Relaxed point defects in ZnMgS2 (Pna21)

Each is one defect in a periodic cell, named by the atoms that it adds and removes. Nearby atoms may have rearranged, and its site needn't be the most stable one. Unless it was free, the lattice is the bulk crystal's, which may come from another functional.

One Mg vacancy (Mg15S32Zn16), relaxed in r2SCAN:
63
Lattice="-6.7748 -7.8421 6.3618 0 -15.6842 12.7235 13.5496 15.6842 0" pbc="T T T"
S 3.891 2.984 2.409
S 10.576 10.95 2.479
Zn -0.562 -0.999 3.207
Zn 6.219 6.854 3.199
Mg 9.578 8.818 3.154
Mg 2.779 0.962 3.271
S 2.888 -3.025 5.532
S 9.673 4.868 5.535
S 6.282 6.872 5.54
S -4.038 -6.843 5.631
S -0.623 -4.928 5.622
S -0.626 -0.984 5.554
S 2.865 0.911 5.728
S 6.136 2.801 5.687
Zn 0.579 -6.854 6.354
Mg 0.597 -2.923 6.399
Mg 4.129 -1.148 6.395
Zn 7.466 1.004 6.373
Mg 7.37 4.848 6.362
Mg 10.74 6.851 6.413
Zn 3.893 2.907 6.477
Zn -2.631 -5.375 6.59
S 0.514 -6.876 8.691
S 3.898 -4.826 8.674
S 7.266 0.936 8.697
S 10.683 3.002 8.708
S -6.155 -10.733 8.82
S 0.626 -2.893 8.845
S 4.048 -1.022 8.809
S -2.738 -8.853 8.89
Zn -0.449 -8.869 9.402
Mg 2.82 -6.821 9.507
Zn 2.88 -2.927 9.546
Mg 9.574 0.973 9.514
Mg 6.149 2.96 9.507
Zn -3.919 -10.789 9.556
Mg -0.581 -4.884 9.598
Zn 6.289 -1.033 9.564
S 0.122 -8.977 11.749
S 1.882 -10.182 11.827
S 6.219 -5.029 11.917
S 9.726 -3.032 11.884
S 6.235 -0.878 11.908
S -4.008 -14.673 11.965
S -0.596 -12.778 12.01
S 2.846 -6.641 11.95
Mg 7.373 -2.965 12.489
Zn 0.446 -14.657 12.739
Zn -2.762 -12.8 12.683
Mg 3.791 -8.728 12.697
Zn 7.314 -6.934 12.74
Zn 4.049 -4.824 12.743
Mg 10.761 -0.984 12.711
S 7.283 -2.946 14.944
S 0.518 -14.798 15.094
S 3.999 -8.885 15.137
S 7.279 -6.932 15.076
S -2.796 -16.702 15.171
S 0.612 -10.712 15.183
Mg -0.557 -12.706 15.801
Zn -4.177 -18.452 15.881
Zn 2.756 -10.727 15.896
Mg 6.185 -4.913 15.975
